Relaxed point defects in SrPd5 (P6/mmm)

Each is one defect in a periodic cell, named by the atoms that it adds and removes. Nearby atoms may have rearranged, and its site needn't be the most stable one. Unless it was free, the lattice is the bulk crystal's, which may come from another functional.

One interstitial H atom (HPd10Sr2), relaxed in r2SCAN with the lattice free:
13
Lattice="2.781 4.7153 0 2.6931 -4.6646 0 0 0 -8.8441" pbc="T T T"
H 1.31 -2.266 -8.372
Pd 1.31 -2.266 -6.635
Pd 4.047 -2.241 -6.643
Pd 2.7 0.092 -6.643
Pd 2.678 -1.476 -4.457
Pd 2.723 1.66 -4.457
Sr 2.656 -4.598 -4.442
Pd 4.047 -2.241 -2.279
Pd 2.7 0.092 -2.279
Pd 1.31 -2.266 -2.249
Pd 2.773 -1.421 -0.057
Pd 2.628 1.605 -0.057
Sr 2.656 -4.598 -0.036
